Relaxed crystal structures

Cu3WO6 (Pa-3), relaxed in HSE06:
{"group": "Pa-3", "cell": {"a": 9.821}, "sites": [["Cu", "24d", 0.4042, 0.2436, 0.1352], ["W", "8c", 0.1168, 0.1168, 0.1168], ["O", "24d", 0.0894, 0.2205, 0.3018], ["O", "24d", 0.196, 0.0527, 0.9661]]}

Tl3In3WO12 (R3), relaxed in r2SCAN:
{"group": "R3", "cell": {"a": 9.607, "c": 9.212}, "sites": [["Tl", "9b", 0.0349, 0.2505, 0.651], ["In", "9b", 0.9564, 0.7423, 0.3526], ["W", "3a", 0, 0, 0.0097], ["O", "9b", 0.0255, 0.2179, 0.3927], ["O", "9b", 0.9852, 0.7752, 0.5993], ["O", "9b", 0.0421, 0.1844, 0.8933], ["O", "9b", 0.985, 0.8264, 0.1249]]}

Tl3Lu3WO12 (R3), relaxed in r2SCAN:
{"group": "R3", "cell": {"a": 9.68, "c": 9.36}, "sites": [["Tl", "9b", 0.0339, 0.2462, 0.651], ["Lu", "9b", 0.948, 0.7322, 0.3512], ["W", "3a", 0, 0, 0.0098], ["O", "9b", 0.0355, 0.229, 0.387], ["O", "9b", 0.9898, 0.7834, 0.5924], ["O", "9b", 0.0541, 0.1865, 0.8971], ["O", "9b", 0.9782, 0.8246, 0.1257]]}

In6W2TeO18 (P321), relaxed in r2SCAN:
{"group": "P321", "cell": {"a": 8.909, "c": 4.839}, "sites": [["In", "3e", 0.6293, 0, 0], ["In", "3f", 0.2931, 0, 0.5], ["Te", "1a", 0, 0, 0], ["W", "2d", "1/3", "2/3", 0.505], ["O", "6g", 0.0861, 0.8805, 0.7799], ["O", "6g", 0.4588, 0.588, 0.7297], ["O", "6g", 0.2217, 0.7603, 0.2813]]}

Tl3Y3WO12 (R3), relaxed in r2SCAN:
{"group": "R3", "cell": {"a": 9.768, "c": 9.468}, "sites": [["Tl", "9b", 0.0353, 0.2458, 0.651], ["Y", "9b", 0.947, 0.7316, 0.349], ["W", "3a", 0, 0, 0.0065], ["O", "9b", 0.0363, 0.2343, 0.3875], ["O", "9b", 0.9899, 0.7863, 0.5919], ["O", "9b", 0.0522, 0.1841, 0.896], ["O", "9b", 0.9761, 0.825, 0.1226]]}

Tl3Nd3WO12 (R3), relaxed in r2SCAN:
{"group": "R3", "cell": {"a": 9.985, "c": 9.7}, "sites": [["Tl", "9b", 0.0371, 0.243, 0.651], ["Nd", "9b", 0.9445, 0.7305, 0.3445], ["W", "3a", 0, 0, 0.9976], ["O", "9b", 0.0409, 0.2462, 0.3857], ["O", "9b", 0.9906, 0.7946, 0.5889], ["O", "9b", 0.0498, 0.1792, 0.8917], ["O", "9b", 0.9714, 0.8259, 0.114]]}
